Relaxed surfaces of FeGa3Zn8N3O9 (P1)

Miller indices refer to the conventional cell with roughly a = 6.5 Å, b = 8.6 Å, c = 5.2 Å, alpha = 90.0°, beta = 90.0°, gamma = 79.2°. A slab's termination, or an adsorbate's site, needn't be the most stable one. Unless it was free, the lattice is the bulk crystal's, which may come from another functional.

A (010) slab (4 Fe, 12 Ga, 12 N, 36 O and 32 Zn atoms), relaxed in r2SCAN with the first 32 atoms held:
96
Lattice="5.2285 0 0 -0.067 12.9215 0 0 0 29.0671" pbc="T T F"
Zn 5.215 0.002 12.62
Zn -0.008 3.244 12.613
O 1.989 6.452 12.596
Zn 5.181 6.463 12.62
Zn -0.041 9.705 12.613
O 1.956 12.913 12.596
O 1.978 3.26 12.677
O 1.945 9.721 12.677
Zn 2.642 1.647 13.569
O 4.626 1.613 13.612
Zn 2.627 4.844 13.604
O 4.607 4.857 13.63
Zn 2.609 8.108 13.569
O 4.593 8.074 13.612
Zn 2.593 11.305 13.604
O 4.574 11.318 13.63
Zn 0.048 1.633 15.447
O 2.027 1.601 15.437
Zn 0.014 8.094 15.447
O 1.994 8.062 15.437
Zn 0.02 4.848 15.466
O 2 4.869 15.474
Zn -0.014 11.309 15.466
O 1.967 11.33 15.474
Zn 2.643 0.012 16.407
Zn 2.597 3.233 16.434
O 4.622 3.23 16.435
Zn 2.609 6.473 16.407
Zn 2.563 9.694 16.434
O 4.588 9.69 16.435
O 4.658 0.016 16.464
O 4.624 6.477 16.464
O 2.105 0.019 7.051
O 2.068 3.239 7.112
O 2.072 6.48 7.051
O 2.035 9.7 7.113
Zn 0.284 0.034 7.358
Zn 0.24 3.233 7.383
Zn 0.251 6.495 7.358
Zn 0.207 9.693 7.383
Zn 2.675 4.872 7.856
Zn 2.642 11.332 7.856
Zn 2.643 1.621 8.008
Zn 2.609 8.082 8.009
O 4.659 1.617 8.064
O 4.671 4.87 8.083
O 4.625 8.078 8.064
O 4.638 11.331 8.083
N 1.918 1.553 9.896
O 1.886 4.93 9.926
N 1.885 8.013 9.897
O 1.852 11.391 9.926
Ga 0.02 1.611 9.957
Ga 5.194 4.861 9.967
Ga -0.013 8.071 9.957
Ga 5.161 11.322 9.967
Fe 2.654 3.141 10.745
N 4.61 3.241 10.718
N 4.502 6.456 10.735
Fe 2.62 9.602 10.745
N 4.577 9.702 10.718
N 4.468 12.917 10.735
Ga 2.619 0.04 10.779
Ga 2.585 6.501 10.779
Ga 5.169 0.011 18.322
O 1.876 0.091 18.299
N 1.875 3.169 18.256
Ga 5.2 3.224 18.295
Ga 5.136 6.472 18.321
O 1.843 6.552 18.299
N 1.841 9.629 18.256
Ga 5.166 9.685 18.295
N 4.508 1.611 19.1
Ga 2.603 1.665 19.119
Fe 2.659 4.726 19.093
N 4.588 4.85 19.099
Ga 2.57 8.126 19.119
N 4.474 8.072 19.1
Fe 2.626 11.187 19.093
N 4.554 11.311 19.099
O 1.976 1.632 20.941
O 1.943 8.093 20.941
Zn 5.171 1.64 21.078
O 1.909 4.912 21.068
Zn 5.159 4.88 21.089
Zn 5.137 8.101 21.078
Zn 5.126 11.34 21.089
O 1.876 11.373 21.068
Zn 2.763 3.305 21.631
Zn 2.729 9.766 21.63
Zn 2.794 0.025 21.697
Zn 2.761 6.486 21.696
O 4.581 3.245 21.945
O 4.547 9.706 21.944
O 4.614 0.036 21.973
O 4.581 6.497 21.973

A (010) slab (4 Fe, 12 Ga, 12 N, 36 O and 32 Zn atoms), relaxed in r2SCAN with the first 32 atoms held:
96
Lattice="5.2285 0 0 -0.067 12.9215 0 0 0 29.0732" pbc="T T F"
Zn 0.048 1.633 12.619
O 2.027 1.601 12.609
Zn 0.02 4.848 12.638
O 2 4.869 12.646
Zn 0.014 8.094 12.619
O 1.994 8.062 12.609
Zn -0.014 11.309 12.638
O 1.967 11.33 12.646
Zn 2.643 0.012 13.579
O 4.658 0.016 13.636
Zn 2.597 3.233 13.606
O 4.622 3.23 13.607
Zn 2.609 6.473 13.579
O 4.624 6.477 13.636
Zn 2.563 9.694 13.606
O 4.588 9.69 13.607
Ga -0.015 3.224 15.445
N 1.885 3.162 15.437
N 1.852 9.623 15.437
Ga -0.049 9.685 15.445
Ga 5.184 0.014 15.473
O 1.885 0.095 15.475
Ga 5.151 6.475 15.473
O 1.852 6.555 15.475
N 4.512 1.612 16.274
Ga 2.6 1.665 16.333
Fe 2.655 4.728 16.292
N 4.598 4.852 16.257
Ga 2.566 8.125 16.333
N 4.479 8.073 16.274
Fe 2.621 11.188 16.292
N 4.564 11.313 16.257
Ga 5.187 4.863 6.969
Ga 5.154 11.324 6.969
N 1.883 1.62 7.21
N 1.849 8.081 7.21
Ga 0.06 1.629 7.373
O 1.838 4.875 7.354
Ga 0.026 8.09 7.373
O 1.804 11.336 7.354
Ga 2.603 0.046 7.917
N 4.506 3.268 7.883
N 4.479 6.445 7.89
Ga 2.57 6.507 7.917
N 4.472 9.729 7.883
N 4.445 12.906 7.89
Fe 2.581 3.209 7.955
Fe 2.548 9.669 7.955
Zn 5.198 3.272 9.79
Zn -0.032 6.444 9.785
O 1.991 6.456 9.789
Zn 5.164 9.732 9.79
Zn -0.066 12.904 9.785
O 1.957 12.917 9.789
O 1.978 3.245 9.856
O 1.945 9.706 9.856
Zn 2.647 1.618 10.746
Zn 2.614 8.078 10.746
O 4.635 1.62 10.769
Zn 2.617 4.862 10.773
O 4.602 4.861 10.801
O 4.602 8.081 10.769
Zn 2.584 11.322 10.773
O 4.569 11.322 10.801
O 1.982 1.615 18.127
O 1.949 8.076 18.127
Zn 5.163 1.627 18.188
O 1.944 4.874 18.191
Zn 5.172 4.865 18.181
Zn 5.13 8.088 18.188
O 1.911 11.335 18.191
Zn 5.139 11.326 18.181
Zn 2.645 0.003 19.092
O 4.588 3.24 19.149
Zn 2.62 3.265 19.074
Zn 2.612 6.463 19.092
Zn 2.587 9.726 19.074
O 4.554 9.7 19.149
O 4.608 0.016 19.162
O 4.575 6.477 19.162
O 1.992 0.02 20.989
O 1.975 3.236 20.971
O 1.958 6.48 20.989
O 1.941 9.697 20.971
Zn 0.017 0.017 21.113
Zn -0.001 3.245 21.102
Zn -0.016 6.478 21.113
Zn -0.034 9.706 21.102
Zn 2.814 1.636 21.617
Zn 2.787 4.861 21.603
Zn 2.781 8.096 21.617
Zn 2.754 11.322 21.603
O 4.628 1.63 21.93
O 4.602 4.855 21.918
O 4.595 8.091 21.93
O 4.569 11.316 21.918

A (110) slab (2 Fe, 6 Ga, 6 N, 18 O and 16 Zn atoms, net moment 0.3 μB), relaxed in r2SCAN with the first 24 atoms held:
48
Lattice="5.2285 0 0 -0.0001 9.6607 0 0 0 23.6315" pbc="T T F"
O 1.952 0.022 9.791
Ga 0.023 0.061 9.862
Zn 0.059 3.18 9.908
O 2.045 3.228 9.862
Zn 0.115 6.44 9.887
O 2.094 6.448 9.919
Zn 2.709 4.807 10.813
O 4.693 4.861 10.821
Zn 2.71 8.082 10.811
O 4.725 8.129 10.779
N 4.698 1.551 10.875
Fe 2.755 1.643 10.966
Ga 0.085 1.662 12.691
N 1.986 1.686 12.749
Zn 0.053 4.807 12.712
O 2.09 4.792 12.734
Zn 0.12 8.079 12.688
O 2.101 8.076 12.666
Zn 2.697 0.064 13.603
O 4.722 0.067 13.606
Ga 2.7 3.21 13.598
Zn 2.727 6.468 13.623
O 4.708 6.484 13.598
N 4.613 3.185 13.673
O 2.093 4.833 7.095
N 1.982 8.107 7.08
O 2.048 1.574 7.203
Zn 0.267 4.848 7.348
Zn 0.177 1.592 7.382
Ga 0.21 8.104 7.371
Zn 2.644 6.486 7.885
Ga 2.646 9.635 7.898
Zn 2.686 3.242 7.962
O 4.665 3.255 7.968
O 4.667 6.503 7.953
N 4.556 9.628 8.05
O 1.946 3.213 15.421
O 2.083 0.04 15.541
Ga 5.216 3.301 15.524
O 2.003 6.535 15.488
Zn 0.111 0.025 15.574
Zn 0.018 6.407 15.659
Fe 2.819 4.906 16.124
Zn 2.866 1.652 16.162
Zn 2.877 8.07 16.182
O 4.719 1.695 16.334
N 4.614 4.779 16.437
O 4.704 8.108 16.39

A (120) slab (6 Fe, 18 Ga, 18 N, 54 O and 48 Zn atoms), relaxed in r2SCAN with the first 48 atoms held:
144
Lattice="5.2285 0 0 -0.0668 28.1048 0 0 0 25.3386" pbc="T T F"
Fe 2.688 4.734 10.917
Fe 2.655 18.787 10.917
N 4.631 4.855 10.963
N 4.598 18.908 10.963
Ga 5.184 6.626 11.3
O 1.885 6.689 11.349
O 1.852 20.741 11.349
Ga 5.151 20.678 11.3
Zn 2.597 10.323 11.716
O 4.622 10.32 11.714
Zn 2.564 24.376 11.716
O 4.589 24.373 11.714
Zn 0.02 12.197 11.899
O 2 12.21 11.919
Zn -0.013 26.25 11.899
O 1.967 26.262 11.919
O 4.626 1.84 12.331
Zn 2.642 1.893 12.317
Zn 2.609 15.946 12.317
O 4.593 15.893 12.331
Zn -0.008 3.746 12.499
Zn -0.041 17.798 12.499
O 1.978 3.72 12.56
O 1.945 17.773 12.56
N 4.512 7.432 12.894
N 4.479 21.485 12.894
Ga 2.6 7.44 12.973
Ga 2.567 21.492 12.973
N 1.886 9.176 13.145
N 1.852 23.228 13.145
Ga -0.015 9.221 13.188
Ga -0.048 23.274 13.188
Zn 2.61 12.943 13.623
Zn 2.576 26.995 13.623
O 4.624 12.912 13.671
O 4.591 26.964 13.671
O 2.027 0.744 13.79
Zn 0.048 0.764 13.817
Zn 0.015 14.817 13.817
O 1.994 14.797 13.79
Zn 2.627 4.441 14.248
Zn 2.594 18.493 14.248
O 4.607 4.436 14.277
O 4.574 18.489 14.277
O 1.989 6.333 14.396
Zn 5.181 6.327 14.422
O 1.956 20.385 14.396
Zn 5.148 20.38 14.422
N 4.546 13.694 7.055
N 4.513 27.747 7.055
Fe 2.735 13.763 7.442
Fe 2.702 27.816 7.442
O 1.839 1.427 7.586
O 1.806 15.479 7.586
Ga 0.011 1.201 7.686
Ga -0.022 15.253 7.686
O 4.624 5.173 7.896
O 4.591 19.226 7.896
Zn 2.742 5.303 8.115
O 2.048 7.072 8.052
Zn 2.708 19.355 8.115
O 2.014 21.124 8.052
Zn 0.21 6.833 8.229
Zn 0.177 20.885 8.229
O 4.613 10.651 8.487
Zn 5.176 12.489 8.451
O 4.579 24.703 8.487
Zn 5.142 26.542 8.451
Zn 2.78 10.798 8.702
O 1.932 12.501 8.689
Zn 2.746 24.85 8.702
O 1.899 26.553 8.689
Ga 2.618 2.253 9.086
N 4.531 2.276 9.06
Ga 2.585 16.306 9.086
N 4.497 16.329 9.06
Ga 0.012 4.048 9.297
N 1.914 3.998 9.271
Ga -0.021 18.101 9.297
N 1.881 18.05 9.271
Zn 2.658 7.766 9.738
Zn 2.625 21.819 9.738
O 4.662 7.723 9.817
O 4.628 21.775 9.817
Zn 0.044 9.637 9.942
Zn 0.011 23.689 9.942
O 2.009 9.587 9.971
O 1.976 23.639 9.971
Zn 2.636 13.327 10.394
O 4.611 13.275 10.411
O 4.578 27.328 10.411
Zn 2.603 27.38 10.394
Zn 5.2 1.108 10.59
O 2.012 1.159 10.553
O 1.978 15.211 10.553
Zn 5.166 15.16 10.59
Fe 2.638 9.941 14.765
N 4.589 10.014 14.829
Fe 2.605 23.994 14.765
N 4.556 24.067 14.829
Ga 5.162 11.781 15.108
Ga 5.129 25.834 15.108
O 1.857 11.882 15.197
O 1.824 25.934 15.197
O 4.604 1.44 15.581
Zn 2.582 1.466 15.621
Zn 2.549 15.519 15.621
O 4.57 15.492 15.581
O 1.99 3.341 15.747
O 1.956 17.393 15.747
Zn 0.018 3.33 15.794
Zn -0.015 17.383 15.794
O 4.583 7.009 16.187
Zn 2.605 7.059 16.221
Zn 2.572 21.111 16.221
O 4.55 21.062 16.187
O 1.951 8.892 16.392
Zn 5.193 8.878 16.391
O 1.918 22.945 16.392
Zn 5.16 22.931 16.391
Ga 0.14 0.219 16.767
N 4.472 12.592 16.757
Ga 0.107 14.271 16.767
N 4.438 26.645 16.757
Ga 2.562 12.695 16.921
Ga 2.528 26.748 16.921
N 1.913 0.363 17.056
N 1.88 14.416 17.056
Zn 2.763 4.273 17.273
Zn 2.73 18.325 17.273
Zn 0.124 5.735 17.428
Zn 0.091 19.787 17.428
O 4.595 4.014 17.484
O 4.561 18.067 17.484
O 1.965 5.929 17.644
O 1.932 19.981 17.644
Zn 2.766 9.785 17.88
Zn 2.733 23.837 17.88
Zn 0.069 11.304 18.016
Zn 0.036 25.357 18.016
O 4.597 9.569 18.137
O 4.564 23.622 18.137
O 1.95 11.474 18.183
O 1.917 25.527 18.183

A (100) slab (4 Fe, 12 Ga, 12 N, 36 O and 32 Zn atoms), relaxed in r2SCAN with the first 34 atoms held:
96
Lattice="5.2285 0 0 -0.0671 17.0494 0 0 0 26.0804" pbc="T T F"
Zn 2.66 6.073 11.288
O 4.641 6.101 11.28
Zn 2.627 14.598 11.288
O 4.607 14.626 11.28
Zn 0.053 7.901 11.641
O 2.034 7.914 11.621
Zn 0.02 16.426 11.641
O 2 16.438 11.621
N 4.665 2.93 12.329
N 4.631 11.455 12.329
Fe 2.722 2.94 12.458
Fe 2.688 11.465 12.458
Zn 0.026 4.795 12.669
O 2.011 4.86 12.665
Zn -0.008 13.319 12.669
O 1.978 13.385 12.665
Zn 2.664 0.018 13.411
O 4.689 0.018 13.415
Zn 2.63 8.543 13.411
O 4.655 8.543 13.415
Ga 0.052 1.822 13.772
N 1.952 1.802 13.832
Ga 0.018 10.346 13.772
N 1.919 10.326 13.832
Zn 2.676 5.427 14.419
Zn 2.642 13.952 14.419
O 4.66 5.463 14.461
O 4.626 13.988 14.461
Zn 0.081 7.267 14.792
O 2.061 7.252 14.822
Zn 0.048 15.792 14.792
O 2.027 15.777 14.822
Ga 2.667 2.395 15.472
Ga 2.633 10.919 15.472
O 4.654 1.26 7.077
O 4.621 9.784 7.077
Zn 2.773 1.408 7.249
Zn 2.74 9.932 7.25
N 1.947 3.104 7.399
N 1.913 11.629 7.399
Ga 0.176 2.821 7.658
Ga 0.142 11.345 7.658
O 4.651 6.667 8.142
O 4.617 15.192 8.142
Zn 0.059 8.437 8.346
Zn 0.025 16.962 8.346
Zn 2.809 6.761 8.367
O 2.039 8.507 8.431
Zn 2.775 15.286 8.367
O 2.006 17.032 8.431
Ga 2.643 3.657 9.053
Ga 2.609 12.182 9.053
N 4.549 3.567 9.18
N 4.515 12.091 9.18
Zn 0.002 5.422 9.491
O 2.027 5.395 9.504
Zn -0.032 13.947 9.491
O 1.994 13.919 9.504
Zn 2.685 0.638 10.25
O 4.702 0.664 10.204
Zn 2.651 9.163 10.25
O 4.669 9.189 10.204
O 1.929 2.511 10.488
O 1.896 11.036 10.488
Ga -0.004 2.454 10.61
Ga -0.038 10.979 10.61
N 4.579 2.313 15.485
N 4.545 10.838 15.485
Zn 0.014 4.16 15.861
O 2.049 4.155 15.855
Zn -0.02 12.684 15.861
O 2.016 12.679 15.855
Zn 2.668 7.884 16.607
O 4.669 7.939 16.555
Zn 2.635 16.409 16.607
O 4.635 16.464 16.555
O 1.925 1.228 16.839
O 1.892 9.753 16.839
Ga 5.204 1.216 16.955
Ga 5.171 9.741 16.955
O 4.657 4.86 17.662
Zn 0.209 6.585 17.741
O 4.623 13.385 17.662
Zn 0.175 15.11 17.741
Zn 2.677 4.881 17.756
Zn 2.643 13.405 17.756
O 2.05 6.684 17.926
O 2.017 15.209 17.926
Fe 2.791 2.052 18.535
Fe 2.758 10.576 18.535
N 4.593 1.649 18.649
N 4.56 10.174 18.649
Zn 0.129 3.366 18.826
Zn 0.096 11.891 18.827
O 1.968 3.648 19.049
O 1.934 12.173 19.05

A (1-10) slab (4 Fe, 12 Ga, 12 N, 36 O and 32 Zn atoms, net moment 0.7 μB), relaxed in r2SCAN with the first 52 atoms held:
96
Lattice="5.2285 0 0 -0.067 11.6402 0 0 0 32.387" pbc="T T F"
O 1.989 5.755 11.376
Zn 5.181 5.78 11.385
Zn 2.563 10.768 11.714
O 4.588 10.766 11.717
Zn 0.014 8.946 12.177
O 1.994 8.917 12.194
N 4.631 2.159 12.393
Fe 2.688 2.097 12.507
Ga 0.018 0.443 12.999
N 1.919 0.394 13.038
Zn 2.627 5.361 13.232
O 4.607 5.39 13.241
Zn -0.008 3.537 13.694
O 1.978 3.594 13.726
Zn 2.609 8.509 14.01
O 4.624 8.553 14.047
Zn 0.02 6.703 14.524
O 2 6.724 14.514
Ga 2.566 11.638 14.737
N 4.478 11.559 14.734
O 1.852 9.929 15.269
Ga 5.151 9.872 15.326
Zn 2.642 3.114 15.506
O 4.626 3.121 15.56
O 2.023 1.263 16.02
Zn 5.215 1.288 16.029
Zn 2.597 6.276 16.358
O 4.622 6.274 16.361
O 2.027 4.425 16.838
Zn 0.048 4.454 16.821
N 4.598 9.307 17.037
Fe 2.655 9.246 17.151
Ga -0.015 7.592 17.643
N 1.885 7.543 17.682
Zn 2.66 0.87 17.876
O 4.641 0.898 17.885
Zn -0.041 10.686 18.338
O 1.944 10.743 18.371
Zn 2.643 4.017 18.654
O 4.658 4.061 18.691
Zn 0.053 2.211 19.168
O 2.034 2.232 19.158
Ga 2.6 7.146 19.381
N 4.512 7.067 19.378
O 1.885 5.438 19.913
Ga 5.184 5.381 19.97
Zn 2.609 10.263 20.15
O 4.593 10.27 20.204
Zn -0.047 8.437 20.673
O 1.989 8.412 20.664
Zn 2.63 1.784 21.002
O 4.655 1.783 21.005
O 4.599 3.567 7.126
Zn 2.727 3.494 7.317
O 2.067 1.705 7.538
Zn 0.245 2.023 7.691
N 4.465 6.617 7.831
Fe 2.659 6.612 8.054
Ga 5.176 4.967 8.293
N 1.86 4.856 8.377
O 4.582 9.882 8.63
Zn 2.746 9.794 8.845
Zn 5.141 8.042 8.894
O 1.905 8.108 9.082
Zn 2.697 1.32 9.307
O 4.694 1.386 9.417
Zn 0.007 11.166 9.845
O 1.976 11.222 9.89
N 4.528 4.389 10.111
Ga 2.619 4.49 10.09
O 1.92 2.749 10.657
Ga 5.207 2.727 10.686
Zn 2.641 7.584 10.874
O 4.602 7.614 10.942
Zn 0.025 11.616 21.473
O 1.993 11.585 21.452
N 4.618 4.833 21.683
Fe 2.672 4.801 21.77
Ga 0.024 3.099 22.274
N 1.934 3.104 22.287
O 4.6 8.045 22.525
Zn 2.625 8.06 22.58
Zn -0.002 6.224 23.028
O 1.995 6.252 23.007
O 4.588 11.225 23.337
Zn 2.587 11.17 23.357
Zn 0.138 9.467 23.543
O 1.982 9.403 23.762
Ga 2.616 2.629 24.041
N 4.532 2.589 24.022
O 1.873 0.968 24.41
Zn 2.792 5.554 24.645
Ga 0.013 0.895 24.676
O 4.628 5.82 24.846
Zn 0.094 4.071 25.037
O 1.984 3.939 25.234
